Relaxed structures: Im-3m Na(110) on Cmcm Nb2B3(111)

7 cells of Na(110) on 2 of Nb2B3(111), with [3-3-1] along [10-1]; the film is strained by +4.5% and −1.6% in the plane and −1.9% along its normal. The learned potential PET-MAD placed the film on the substrate, for up to three pairs of terminations. DFT then relaxed up to 6 Å on each side of the interface, with the rest of the substrate held and the rest of the film rigid, and the same atoms of each slab alone.

The interface (72 B, 28 Na and 48 Nb atoms), relaxed in r2SCAN+rVV10:
148
Lattice="-9.0899 0 0 -3.3456 -9.804 0 0 0 38.4" pbc="T T F"
B -10.355 -7.684 7.463
B -5.81 -7.684 7.463
Nb -8.127 -6.86 7.645
Nb -3.582 -6.86 7.645
B -10.358 -6.005 7.669
B -5.813 -6.005 7.669
B -11.479 -8.807 8.164
B -6.934 -8.807 8.164
B -8.087 -0.714 8.261
B -3.542 -0.714 8.261
Nb -9.209 -9.585 8.395
Nb -4.664 -9.585 8.395
B -6.916 -5.064 8.678
B -2.371 -5.064 8.678
Nb -9.186 -4.399 8.912
Nb -4.641 -4.399 8.912
Nb -6.92 -2.52 9.121
Nb -2.375 -2.52 9.121
B -9.204 -1.808 9.054
B -4.659 -1.808 9.054
B -7.983 -7.975 9.643
B -3.438 -7.975 9.643
Nb -10.275 -7.1 9.782
Nb -5.73 -7.1 9.782
B -7.988 -6.174 9.835
B -3.443 -6.174 9.835
B -5.722 -1.001 10.424
B -1.177 -1.001 10.424
Nb -8.003 -0.081 10.558
Nb -3.458 -0.081 10.558
B -9.072 -9.007 10.651
B -4.527 -9.007 10.651
B -9.071 -5.358 11.049
B -4.526 -5.358 11.049
Nb -6.788 -4.623 11.136
Nb -2.243 -4.623 11.136
Nb -9.06 -2.803 11.337
Nb -4.515 -2.803 11.337
B -6.796 -2.076 11.424
B -2.251 -2.076 11.424
B -10.143 -8.239 11.886
B -5.598 -8.239 11.886
Nb -7.868 -7.356 11.986
Nb -3.323 -7.356 11.986
B -10.142 -6.444 12.087
B -5.597 -6.444 12.087
B -7.865 -1.252 12.68
B -3.32 -1.252 12.68
Nb -5.586 -0.35 12.789
Nb -1.041 -0.35 12.789
B -11.204 -9.261 12.893
B -6.659 -9.261 12.893
B -6.659 -5.624 13.317
B -2.114 -5.624 13.317
Nb -8.932 -4.902 13.401
Nb -4.387 -4.902 13.401
Nb -6.659 -3.064 13.615
Nb -2.114 -3.064 13.615
B -8.932 -2.342 13.699
B -4.387 -2.342 13.699
B -7.732 -8.509 14.123
B -3.188 -8.509 14.123
Nb -10.005 -7.616 14.227
Nb -5.46 -7.616 14.227
B -7.732 -6.712 14.332
B -3.188 -6.712 14.332
B -5.46 -1.517 14.937
B -0.915 -1.517 14.937
Nb -7.734 -0.607 15.024
Nb -3.189 -0.607 15.025
B -8.811 -9.525 15.149
B -4.266 -9.524 15.151
B -8.81 -5.901 15.567
B -4.264 -5.904 15.565
Nb -6.527 -5.167 15.643
Nb -1.981 -5.166 15.645
Nb -8.801 -3.334 15.855
Nb -4.255 -3.334 15.854
B -6.536 -2.592 15.936
B -1.989 -2.592 15.941
B -9.883 -8.777 16.392
B -5.338 -8.777 16.397
Nb -7.607 -7.88 16.499
Nb -3.061 -7.879 16.5
B -9.881 -6.98 16.605
B -5.335 -6.985 16.606
B -7.614 -1.778 17.191
B -3.069 -1.778 17.192
Nb -5.327 -0.881 17.285
Nb -0.781 -0.879 17.29
B -10.967 -9.779 17.41
B -6.423 -9.78 17.415
B -10.969 -6.168 17.835
B -6.426 -6.175 17.825
Nb -8.681 -5.396 17.89
Nb -4.135 -5.396 17.882
Nb -6.413 -3.63 18.077
Nb -1.864 -3.624 18.093
B -8.701 -2.867 18.199
B -4.157 -2.868 18.192
Nb -9.739 -8.126 18.719
Nb -5.197 -8.128 18.741
B -12.013 -9.026 18.777
B -7.478 -9.034 18.773
B -7.479 -7.252 18.988
B -2.924 -7.247 18.994
Nb -7.505 -1.202 19.436
Nb -2.965 -1.205 19.444
B -9.77 -2.012 19.603
B -5.228 -2.02 19.603
B -5.243 -0.281 19.615
B -0.682 -0.268 19.611
B -4.036 -6.327 20.041
B -8.58 -6.325 20.064
Nb -10.838 -5.596 20.125
Nb -6.301 -5.611 20.098
Nb -8.571 -3.857 20.33
Nb -4.038 -3.878 20.306
B -6.325 -3.203 20.358
B -1.779 -3.167 20.401
Na -11.342 -8.451 21.481
Na -7.309 -8.532 21.457
Na -0.851 -1.158 22.129
Na -5.655 -1.706 22.301
Na -4.521 -6.456 22.654
Na -8.604 -5.907 22.768
Na -2.235 -3.823 22.948
Na -5.278 -4.223 25.121
Na -8.586 -2.894 25.109
Na -9.782 -9.684 25.151
Na -3.142 -1.389 25.23
Na -4.021 -8.775 25.266
Na -7.179 -7.254 25.401
Na -10.934 -5.98 25.408
Na -6.873 -9.273 28.054
Na -10.291 -7.872 28.054
Na -4.619 -6.471 28.054
Na -8.037 -5.071 28.054
Na -2.364 -3.67 28.054
Na -5.782 -2.27 28.054
Na -9.2 -0.869 28.054
Na -4.037 -8.568 30.952
Na -7.455 -7.168 30.952
Na -10.872 -5.767 30.952
Na -5.2 -4.367 30.952
Na -8.618 -2.966 30.952
Na -2.946 -1.565 30.952
Na -6.364 -0.165 30.952

The slab of Cmcm Nb2B3(111) alone (72 B and 48 Nb atoms), relaxed in r2SCAN+rVV10:
120
Lattice="-9.0899 0 0 -3.3456 -9.804 0 0 0 26.88" pbc="T T F"
B -10.355 -7.684 6.979
B -5.81 -7.684 6.979
Nb -8.127 -6.86 7.161
Nb -3.582 -6.86 7.161
B -10.358 -6.005 7.185
B -5.813 -6.005 7.185
B -11.479 -8.807 7.68
B -6.934 -8.807 7.68
B -8.087 -0.714 7.777
B -3.542 -0.714 7.777
Nb -9.209 -9.585 7.91
Nb -4.664 -9.585 7.91
B -6.916 -5.064 8.194
B -2.371 -5.064 8.194
Nb -9.186 -4.399 8.428
Nb -4.641 -4.399 8.428
Nb -6.92 -2.52 8.637
Nb -2.375 -2.52 8.637
B -9.204 -1.808 8.57
B -4.659 -1.808 8.57
B -7.983 -7.975 9.159
B -3.438 -7.975 9.159
Nb -10.275 -7.1 9.298
Nb -5.73 -7.1 9.298
B -7.988 -6.174 9.351
B -3.443 -6.174 9.351
B -5.722 -1.001 9.94
B -1.177 -1.001 9.94
Nb -8.003 -0.081 10.074
Nb -3.458 -0.081 10.074
B -9.072 -9.007 10.167
B -4.527 -9.007 10.167
B -9.071 -5.358 10.565
B -4.526 -5.358 10.565
Nb -6.788 -4.623 10.652
Nb -2.243 -4.623 10.652
Nb -9.06 -2.803 10.853
Nb -4.515 -2.803 10.853
B -6.796 -2.076 10.94
B -2.251 -2.076 10.94
B -10.143 -8.239 11.402
B -5.598 -8.239 11.402
Nb -7.868 -7.356 11.502
Nb -3.323 -7.356 11.502
B -10.142 -6.444 11.603
B -5.597 -6.444 11.603
B -7.865 -1.252 12.196
B -3.32 -1.252 12.196
Nb -5.586 -0.35 12.305
Nb -1.041 -0.35 12.305
B -11.204 -9.261 12.409
B -6.659 -9.261 12.409
B -6.659 -5.624 12.833
B -2.114 -5.624 12.833
Nb -8.932 -4.902 12.917
Nb -4.387 -4.902 12.917
Nb -6.659 -3.064 13.131
Nb -2.114 -3.064 13.131
B -8.932 -2.342 13.215
B -4.387 -2.342 13.215
B -7.732 -8.509 13.639
B -3.188 -8.509 13.639
Nb -10.005 -7.616 13.743
Nb -5.46 -7.616 13.743
B -7.732 -6.712 13.848
B -3.188 -6.712 13.848
B -5.46 -1.517 14.453
B -0.915 -1.517 14.453
Nb -7.727 -0.605 14.547
Nb -3.182 -0.605 14.547
B -8.811 -9.523 14.669
B -4.266 -9.524 14.669
B -8.811 -5.908 15.081
B -4.266 -5.908 15.081
Nb -6.527 -5.165 15.161
Nb -1.983 -5.165 15.161
Nb -8.8 -3.332 15.37
Nb -4.255 -3.332 15.37
B -6.537 -2.591 15.454
B -1.992 -2.591 15.454
B -9.885 -8.776 15.919
B -5.34 -8.776 15.919
Nb -7.606 -7.879 16.015
Nb -3.062 -7.879 16.015
B -9.88 -6.983 16.127
B -5.335 -6.983 16.127
B -7.615 -1.778 16.707
B -3.07 -1.778 16.707
Nb -5.332 -0.887 16.791
Nb -0.787 -0.887 16.791
B -10.973 -9.783 16.939
B -6.428 -9.783 16.939
B -10.973 -6.168 17.354
B -6.428 -6.168 17.354
Nb -8.686 -5.39 17.403
Nb -4.141 -5.39 17.403
Nb -6.416 -3.62 17.603
Nb -1.871 -3.62 17.603
B -8.7 -2.867 17.719
B -4.155 -2.867 17.719
Nb -9.742 -8.138 18.244
Nb -5.197 -8.138 18.244
B -12.022 -9.027 18.329
B -7.477 -9.027 18.329
B -7.477 -7.26 18.521
B -2.932 -7.26 18.521
Nb -7.502 -1.194 18.964
Nb -2.957 -1.194 18.964
B -5.252 -0.276 19.105
B -0.707 -0.276 19.105
B -9.766 -1.997 19.188
B -5.221 -1.997 19.188
B -8.595 -6.323 19.55
B -4.05 -6.323 19.55
Nb -10.834 -5.633 19.631
Nb -6.289 -5.633 19.631
Nb -8.575 -3.882 19.832
Nb -4.03 -3.882 19.832
B -6.336 -3.183 19.907
B -1.791 -3.183 19.907

The strained slab of Im-3m Na(110) alone (28 Na atoms), relaxed in r2SCAN+rVV10:
28
Lattice="-9.0899 0 0 -3.3456 -9.804 0 0 0 22.4" pbc="T T F"
Na -6.854 -9.279 6.894
Na -10.272 -7.879 6.893
Na -4.598 -6.477 6.887
Na -8.017 -5.08 6.891
Na -2.345 -3.673 6.894
Na -5.763 -2.278 6.889
Na -9.181 -0.873 6.891
Na -4.028 -8.577 9.788
Na -7.447 -7.179 9.792
Na -10.864 -5.779 9.789
Na -5.191 -4.374 9.788
Na -8.614 -2.979 9.787
Na -2.934 -1.573 9.79
Na -6.356 -0.181 9.789
Na -6.87 -9.278 12.622
Na -10.287 -7.877 12.622
Na -4.615 -6.477 12.622
Na -8.033 -5.076 12.622
Na -2.361 -3.676 12.622
Na -5.779 -2.275 12.622
Na -9.196 -0.875 12.622
Na -4.033 -8.574 15.52
Na -7.451 -7.173 15.52
Na -10.869 -5.772 15.52
Na -5.197 -4.372 15.52
Na -8.614 -2.971 15.52
Na -2.942 -1.571 15.52
Na -6.36 -0.17 15.52

The interface (72 B, 28 Na and 48 Nb atoms), relaxed in r2SCAN+rVV10:
148
Lattice="-9.0899 0 0 -3.3456 -9.804 0 0 0 38.4" pbc="T T F"
B -8.088 -0.685 7.518
B -3.543 -0.685 7.518
Nb -9.211 -9.646 7.69
Nb -4.666 -9.646 7.69
B -11.438 -8.801 7.692
B -6.894 -8.801 7.692
B -6.902 -5.032 8.108
B -2.357 -5.032 8.108
Nb -9.194 -4.386 8.144
Nb -4.649 -4.386 8.144
B -9.192 -1.829 8.277
B -4.647 -1.829 8.277
Nb -6.908 -2.538 8.385
Nb -2.364 -2.538 8.385
B -8.003 -7.931 8.703
B -3.458 -7.931 8.703
B -8.002 -6.161 8.924
B -3.457 -6.161 8.924
Nb -10.278 -7.104 8.986
Nb -5.734 -7.104 8.986
B -5.717 -0.995 9.671
B -1.172 -0.995 9.671
Nb -8.003 -0.087 9.825
Nb -3.458 -0.087 9.825
B -9.054 -8.995 9.884
B -4.509 -8.995 9.884
B -9.058 -5.362 10.273
B -4.513 -5.362 10.273
Nb -6.789 -4.617 10.403
Nb -2.244 -4.617 10.403
Nb -9.062 -2.814 10.574
Nb -4.517 -2.814 10.574
B -6.796 -2.074 10.67
B -2.251 -2.074 10.67
B -10.146 -8.231 11.101
B -5.601 -8.231 11.101
Nb -7.87 -7.35 11.188
Nb -3.325 -7.35 11.188
B -10.144 -6.443 11.296
B -5.599 -6.443 11.296
B -7.869 -1.253 11.924
B -3.324 -1.253 11.924
Nb -5.594 -0.342 12.03
Nb -1.049 -0.342 12.03
B -11.213 -9.263 12.134
B -6.668 -9.263 12.134
B -6.665 -5.638 12.547
B -2.12 -5.638 12.547
Nb -8.932 -4.902 12.631
Nb -4.387 -4.902 12.631
Nb -6.659 -3.064 12.845
Nb -2.114 -3.064 12.845
B -8.932 -2.342 12.93
B -4.387 -2.342 12.93
B -7.732 -8.509 13.353
B -3.188 -8.509 13.353
Nb -10.005 -7.616 13.457
Nb -5.46 -7.616 13.457
B -7.732 -6.712 13.563
B -3.188 -6.712 13.563
B -5.46 -1.517 14.168
B -0.915 -1.517 14.168
Nb -7.732 -0.612 14.273
Nb -3.188 -0.612 14.273
B -8.806 -9.524 14.377
B -4.261 -9.524 14.377
B -8.806 -5.886 14.801
B -4.261 -5.886 14.801
Nb -6.533 -5.164 14.885
Nb -1.988 -5.164 14.885
Nb -8.805 -3.333 15.087
Nb -4.259 -3.332 15.088
B -6.541 -2.597 15.175
B -1.996 -2.598 15.18
B -9.884 -8.775 15.601
B -5.34 -8.778 15.601
Nb -7.611 -7.882 15.698
Nb -3.064 -7.88 15.697
B -9.883 -6.976 15.805
B -5.337 -6.979 15.802
B -7.616 -1.784 16.429
B -3.07 -1.783 16.439
Nb -5.336 -0.889 16.532
Nb -0.792 -0.889 16.533
B -10.958 -9.796 16.636
B -6.414 -9.801 16.643
B -6.42 -6.166 17.049
B -10.963 -6.16 17.062
Nb -8.687 -5.419 17.162
Nb -4.142 -5.419 17.16
Nb -6.418 -3.61 17.311
Nb -1.872 -3.606 17.325
B -8.702 -2.858 17.451
B -4.157 -2.861 17.453
B -12.052 -9.035 17.852
B -7.509 -9.04 17.857
Nb -9.746 -8.142 17.922
Nb -5.202 -8.145 17.922
B -7.497 -7.244 18.057
B -2.951 -7.239 18.061
Nb -7.477 -1.144 18.741
B -9.758 -2.053 18.811
B -5.22 -2.06 18.801
Nb -2.937 -1.149 18.776
B -5.221 -0.295 19.029
B -0.666 -0.29 19.019
Nb -6.31 -5.697 19.345
Nb -10.86 -5.693 19.38
B -4.037 -6.383 19.542
Nb -8.572 -3.897 19.548
Nb -4.037 -3.908 19.55
B -8.572 -6.369 19.556
B -6.33 -3.196 19.608
B -1.769 -3.177 19.637
B -5.112 -9.253 20.065
B -9.668 -9.244 20.078
Nb -11.931 -8.37 20.056
Nb -7.394 -8.379 20.056
B -5.131 -7.561 20.246
B -9.659 -7.543 20.248
Na -9.083 -1.353 21.524
Na -5.323 -1.619 21.555
Na -4.174 -6.141 22.227
Na -8.003 -5.748 22.166
Na -2.006 -3.674 22.255
Na -5.746 -9.178 22.657
Na -9.972 -8.383 22.709
Na -8.043 -2.939 24.876
Na -4.687 -4.268 25.134
Na -3.347 -8.663 25.209
Na -10.365 -5.729 25.24
Na -6.897 -7.163 25.289
Na -2.267 -1.685 25.313
Na -5.538 -0.315 25.342
Na -6.246 -9.309 28.011
Na -9.663 -7.908 28.011
Na -3.991 -6.507 28.011
Na -7.409 -5.107 28.011
Na -1.737 -3.706 28.011
Na -5.154 -2.306 28.011
Na -8.572 -0.905 28.011
Na -3.409 -8.604 30.909
Na -6.827 -7.204 30.909
Na -10.245 -5.803 30.909
Na -4.573 -4.402 30.909
Na -7.99 -3.002 30.909
Na -2.318 -1.601 30.909
Na -5.736 -0.201 30.909

The slab of Cmcm Nb2B3(111) alone (72 B and 48 Nb atoms), relaxed in r2SCAN+rVV10:
120
Lattice="-9.0899 0 0 -3.3456 -9.804 0 0 0 25.92" pbc="T T F"
B -8.088 -0.685 6.612
B -3.543 -0.685 6.612
Nb -9.211 -9.646 6.784
Nb -4.666 -9.646 6.784
B -11.438 -8.801 6.786
B -6.894 -8.801 6.786
B -6.902 -5.032 7.202
B -2.357 -5.032 7.202
Nb -9.194 -4.386 7.238
Nb -4.649 -4.386 7.238
B -9.192 -1.829 7.372
B -4.647 -1.829 7.372
Nb -6.908 -2.538 7.479
Nb -2.364 -2.538 7.479
B -8.003 -7.931 7.797
B -3.458 -7.931 7.797
B -8.002 -6.161 8.019
B -3.457 -6.161 8.019
Nb -10.278 -7.104 8.08
Nb -5.734 -7.104 8.08
B -5.717 -0.995 8.765
B -1.172 -0.995 8.765
Nb -8.003 -0.087 8.92
Nb -3.458 -0.087 8.92
B -9.054 -8.995 8.979
B -4.509 -8.995 8.979
B -9.058 -5.362 9.367
B -4.513 -5.362 9.367
Nb -6.789 -4.617 9.498
Nb -2.244 -4.617 9.498
Nb -9.062 -2.814 9.669
Nb -4.517 -2.814 9.669
B -6.796 -2.074 9.764
B -2.251 -2.074 9.764
B -10.146 -8.231 10.195
B -5.601 -8.231 10.195
Nb -7.87 -7.35 10.282
Nb -3.325 -7.35 10.282
B -10.144 -6.443 10.39
B -5.599 -6.443 10.39
B -7.869 -1.253 11.018
B -3.324 -1.253 11.018
Nb -5.594 -0.342 11.125
Nb -1.049 -0.342 11.125
B -11.213 -9.263 11.228
B -6.668 -9.263 11.228
B -6.665 -5.638 11.641
B -2.12 -5.638 11.641
Nb -8.932 -4.902 11.726
Nb -4.387 -4.902 11.726
Nb -6.659 -3.064 11.94
Nb -2.114 -3.064 11.94
B -8.932 -2.342 12.024
B -4.387 -2.342 12.024
B -7.732 -8.509 12.448
B -3.188 -8.509 12.448
Nb -10.005 -7.616 12.552
Nb -5.46 -7.616 12.552
B -7.732 -6.712 12.657
B -3.188 -6.712 12.657
B -5.46 -1.517 13.262
B -0.915 -1.517 13.262
Nb -7.732 -0.612 13.368
Nb -3.188 -0.612 13.368
B -8.806 -9.524 13.472
B -4.261 -9.524 13.472
B -8.806 -5.886 13.895
B -4.261 -5.886 13.895
Nb -6.533 -5.164 13.98
Nb -1.988 -5.164 13.98
Nb -8.805 -3.33 14.19
Nb -4.261 -3.33 14.19
B -6.541 -2.592 14.276
B -1.996 -2.592 14.276
B -9.883 -8.774 14.688
B -5.338 -8.774 14.688
Nb -7.605 -7.882 14.792
Nb -3.06 -7.882 14.792
B -9.881 -6.973 14.892
B -5.336 -6.973 14.892
B -7.612 -1.777 15.536
B -3.067 -1.777 15.536
Nb -5.331 -0.885 15.631
Nb -0.786 -0.885 15.631
B -10.952 -9.796 15.741
B -6.407 -9.796 15.741
B -10.956 -6.156 16.142
B -6.411 -6.156 16.142
Nb -8.682 -5.411 16.25
Nb -4.137 -5.411 16.25
Nb -6.416 -3.603 16.428
Nb -1.871 -3.603 16.428
B -8.7 -2.856 16.559
B -4.155 -2.856 16.559
B -12.057 -9.027 16.951
B -7.512 -9.027 16.951
Nb -9.758 -8.131 16.996
Nb -5.213 -8.131 16.996
B -7.497 -7.227 17.147
B -2.952 -7.227 17.147
B -9.766 -2.048 17.923
B -5.221 -2.048 17.923
Nb -7.481 -1.131 17.859
Nb -2.936 -1.131 17.859
B -5.216 -0.302 18.179
B -0.671 -0.302 18.179
Nb -10.861 -5.675 18.441
Nb -6.316 -5.675 18.441
B -8.577 -6.361 18.65
B -4.032 -6.361 18.65
Nb -8.562 -3.863 18.672
Nb -4.017 -3.863 18.672
B -6.321 -3.198 18.724
B -1.776 -3.198 18.724
B -9.673 -9.211 19.145
B -5.128 -9.211 19.145
Nb -11.92 -8.364 19.137
Nb -7.375 -8.364 19.136
B -9.67 -7.532 19.321
B -5.125 -7.532 19.321

The interface (72 B, 28 Na and 48 Nb atoms), relaxed in r2SCAN+rVV10:
148
Lattice="-9.0899 0 0 -3.3456 -9.804 0 0 0 38.4" pbc="T T F"
B -6.889 -5.021 7.501
B -2.344 -5.021 7.501
Nb -9.168 -4.361 7.557
Nb -4.623 -4.361 7.557
Nb -6.907 -2.562 7.762
Nb -2.362 -2.562 7.762
B -9.175 -1.906 7.849
B -4.63 -1.906 7.849
B -7.994 -6.215 8.245
B -3.449 -6.215 8.245
B -7.944 -7.95 8.297
B -3.399 -7.95 8.297
Nb -10.276 -7.052 8.441
Nb -5.731 -7.052 8.441
B -5.729 -0.972 8.907
B -1.184 -0.972 8.907
B -9.08 -8.994 9.073
B -4.535 -8.994 9.073
Nb -8.007 -0.07 9.182
Nb -3.462 -0.07 9.182
B -9.059 -5.356 9.674
B -4.515 -5.356 9.674
Nb -6.793 -4.61 9.795
Nb -2.248 -4.61 9.795
Nb -9.068 -2.827 9.993
Nb -4.523 -2.827 9.993
B -6.788 -2.062 10.043
B -2.244 -2.062 10.043
B -10.126 -8.24 10.476
B -5.581 -8.24 10.476
Nb -7.872 -7.352 10.603
Nb -3.327 -7.352 10.603
B -10.141 -6.447 10.688
B -5.596 -6.447 10.688
B -7.873 -1.245 11.282
B -3.329 -1.245 11.282
Nb -5.597 -0.338 11.381
Nb -1.052 -0.338 11.381
B -11.214 -9.263 11.49
B -6.67 -9.263 11.49
B -6.672 -5.636 11.934
B -2.127 -5.636 11.934
Nb -8.944 -4.894 12.024
Nb -4.399 -4.894 12.024
Nb -6.672 -3.06 12.23
Nb -2.127 -3.06 12.23
B -8.943 -2.321 12.314
B -4.398 -2.321 12.314
B -7.732 -8.509 12.736
B -3.188 -8.509 12.736
Nb -10.005 -7.616 12.84
Nb -5.46 -7.616 12.84
B -7.732 -6.712 12.945
B -3.188 -6.712 12.945
B -5.46 -1.517 13.55
B -0.915 -1.517 13.55
Nb -7.732 -0.612 13.656
Nb -3.188 -0.612 13.656
B -8.806 -9.524 13.76
B -4.261 -9.524 13.76
B -8.806 -5.886 14.184
B -4.261 -5.886 14.184
Nb -6.533 -5.164 14.268
Nb -1.988 -5.164 14.268
Nb -8.806 -3.327 14.482
Nb -4.261 -3.327 14.482
B -6.533 -2.605 14.566
B -1.988 -2.605 14.566
B -9.879 -8.766 14.982
B -5.334 -8.765 14.985
Nb -7.599 -7.873 15.081
Nb -3.055 -7.873 15.08
B -9.881 -6.976 15.195
B -5.334 -6.977 15.197
B -7.61 -1.776 15.787
B -3.066 -1.777 15.788
Nb -5.333 -0.875 15.892
Nb -0.789 -0.873 15.891
B -10.955 -9.783 15.994
B -6.409 -9.783 15.995
B -10.956 -6.163 16.451
B -6.412 -6.161 16.452
Nb -8.681 -5.429 16.532
Nb -4.137 -5.429 16.537
Nb -6.408 -3.6 16.751
Nb -1.865 -3.6 16.75
B -8.684 -2.866 16.829
B -4.138 -2.873 16.839
B -12.027 -9.019 17.242
B -7.482 -9.019 17.237
Nb -9.741 -8.132 17.308
Nb -5.195 -8.13 17.323
B -7.49 -7.217 17.451
B -2.946 -7.219 17.456
B -9.767 -2.04 18.036
B -5.222 -2.041 18.042
Nb -7.472 -1.136 18.098
Nb -2.929 -1.135 18.099
B -0.685 -0.252 18.242
B -5.227 -0.249 18.242
Nb -10.826 -5.689 18.75
Nb -6.281 -5.695 18.753
B -8.544 -6.388 18.878
B -4 -6.4 18.864
Nb -8.569 -3.832 18.961
Nb -4.029 -3.833 18.991
B -6.298 -3.191 19.261
B -1.744 -3.204 19.264
Nb -11.905 -8.449 19.486
Nb -7.361 -8.44 19.473
B -9.637 -7.513 19.623
B -5.085 -9.255 19.661
B -9.621 -9.237 19.672
B -5.089 -7.521 19.665
B -7.387 -2.22 20.248
B -2.832 -2.238 20.238
Nb -0.567 -1.375 20.245
Nb -5.119 -1.371 20.25
B -2.845 -0.552 20.434
B -7.384 -0.527 20.423
Na -3.685 -5.998 21.551
Na -6.522 -4.343 21.769
Na -10.087 -4.18 21.817
Na -9.377 -8.121 22.158
Na -5.24 -8.746 22.286
Na -3.396 -2.009 22.825
Na -7.667 -1.238 22.885
Na -11.62 -8.273 25.146
Na -9.16 -5.575 25.109
Na -8.118 -9.773 25.246
Na -5.927 -6.939 25.186
Na -3.423 -4.478 25.195
Na -1.103 -1.534 25.302
Na -6.633 -3.03 25.389
Na -5.157 -9.174 28.023
Na -8.574 -7.774 28.023
Na -2.902 -6.373 28.023
Na -6.32 -4.973 28.023
Na -9.737 -3.572 28.023
Na -4.065 -2.171 28.023
Na -7.483 -0.771 28.023
Na -11.41 -8.47 30.92
Na -5.738 -7.069 30.92
Na -9.156 -5.669 30.92
Na -3.483 -4.268 30.92
Na -6.901 -2.868 30.92
Na -1.229 -1.467 30.92
Na -4.647 -0.067 30.92

The slab of Cmcm Nb2B3(111) alone (72 B and 48 Nb atoms), relaxed in r2SCAN+rVV10:
120
Lattice="-9.0899 0 0 -3.3456 -9.804 0 0 0 25.92" pbc="T T F"
B -6.889 -5.021 6.501
B -2.344 -5.021 6.501
Nb -9.168 -4.361 6.557
Nb -4.623 -4.361 6.557
Nb -6.907 -2.562 6.761
Nb -2.362 -2.562 6.761
B -9.175 -1.906 6.849
B -4.63 -1.906 6.849
B -7.994 -6.215 7.244
B -3.449 -6.215 7.244
B -7.944 -7.95 7.296
B -3.399 -7.95 7.296
Nb -10.276 -7.052 7.441
Nb -5.731 -7.052 7.441
B -5.729 -0.972 7.907
B -1.184 -0.972 7.907
B -9.08 -8.994 8.073
B -4.535 -8.994 8.073
Nb -8.007 -0.07 8.182
Nb -3.462 -0.07 8.182
B -9.059 -5.356 8.674
B -4.515 -5.356 8.674
Nb -6.793 -4.61 8.794
Nb -2.248 -4.61 8.794
Nb -9.068 -2.827 8.992
Nb -4.523 -2.827 8.992
B -6.788 -2.062 9.043
B -2.244 -2.062 9.043
B -10.126 -8.24 9.476
B -5.581 -8.24 9.476
Nb -7.872 -7.352 9.602
Nb -3.327 -7.352 9.602
B -10.141 -6.447 9.688
B -5.596 -6.447 9.688
B -7.873 -1.245 10.282
B -3.329 -1.245 10.282
Nb -5.597 -0.338 10.38
Nb -1.052 -0.338 10.38
B -11.214 -9.263 10.489
B -6.67 -9.263 10.489
B -6.672 -5.636 10.934
B -2.127 -5.636 10.934
Nb -8.944 -4.894 11.023
Nb -4.399 -4.894 11.023
Nb -6.672 -3.06 11.23
Nb -2.127 -3.06 11.23
B -8.943 -2.321 11.313
B -4.398 -2.321 11.313
B -7.732 -8.509 11.735
B -3.188 -8.509 11.735
Nb -10.005 -7.616 11.839
Nb -5.46 -7.616 11.839
B -7.732 -6.712 11.945
B -3.188 -6.712 11.945
B -5.46 -1.517 12.55
B -0.915 -1.517 12.55
Nb -7.732 -0.612 12.655
Nb -3.188 -0.612 12.655
B -8.806 -9.524 12.759
B -4.261 -9.524 12.759
B -8.806 -5.886 13.183
B -4.261 -5.886 13.183
Nb -6.533 -5.164 13.267
Nb -1.988 -5.164 13.267
Nb -8.806 -3.327 13.481
Nb -4.261 -3.327 13.481
B -6.533 -2.605 13.565
B -1.988 -2.605 13.565
B -9.874 -8.765 13.981
B -5.329 -8.765 13.981
Nb -7.596 -7.872 14.084
Nb -3.051 -7.872 14.084
B -9.876 -6.977 14.199
B -5.331 -6.977 14.199
B -7.608 -1.777 14.784
B -3.063 -1.777 14.784
Nb -5.329 -0.87 14.895
Nb -0.784 -0.87 14.895
B -10.95 -9.78 14.991
B -6.405 -9.78 14.991
B -10.956 -6.163 15.454
B -6.411 -6.163 15.454
Nb -8.679 -5.426 15.539
Nb -4.134 -5.426 15.539
Nb -6.404 -3.607 15.755
Nb -1.859 -3.607 15.755
B -8.678 -2.867 15.832
B -4.133 -2.867 15.832
B -12.023 -9.016 16.241
B -7.478 -9.016 16.241
Nb -9.742 -8.133 16.311
Nb -5.197 -8.133 16.311
B -7.49 -7.217 16.464
B -2.945 -7.217 16.464
B -9.766 -2.042 17.032
B -5.221 -2.042 17.032
Nb -7.48 -1.131 17.088
Nb -2.935 -1.131 17.088
B -5.227 -0.25 17.242
B -0.682 -0.25 17.242
Nb -10.832 -5.689 17.764
Nb -6.287 -5.689 17.764
B -8.552 -6.397 17.894
B -4.007 -6.397 17.894
Nb -8.577 -3.832 17.977
Nb -4.032 -3.832 17.977
B -6.299 -3.23 18.315
B -1.754 -3.23 18.315
Nb -11.905 -8.45 18.489
Nb -7.361 -8.45 18.489
B -9.653 -7.519 18.633
B -5.108 -7.519 18.633
B -9.628 -9.216 18.789
B -5.083 -9.216 18.789
B -7.393 -2.227 19.227
B -2.848 -2.227 19.227
Nb -5.112 -1.377 19.228
Nb -0.567 -1.377 19.228
B -7.39 -0.556 19.43
B -2.845 -0.556 19.43
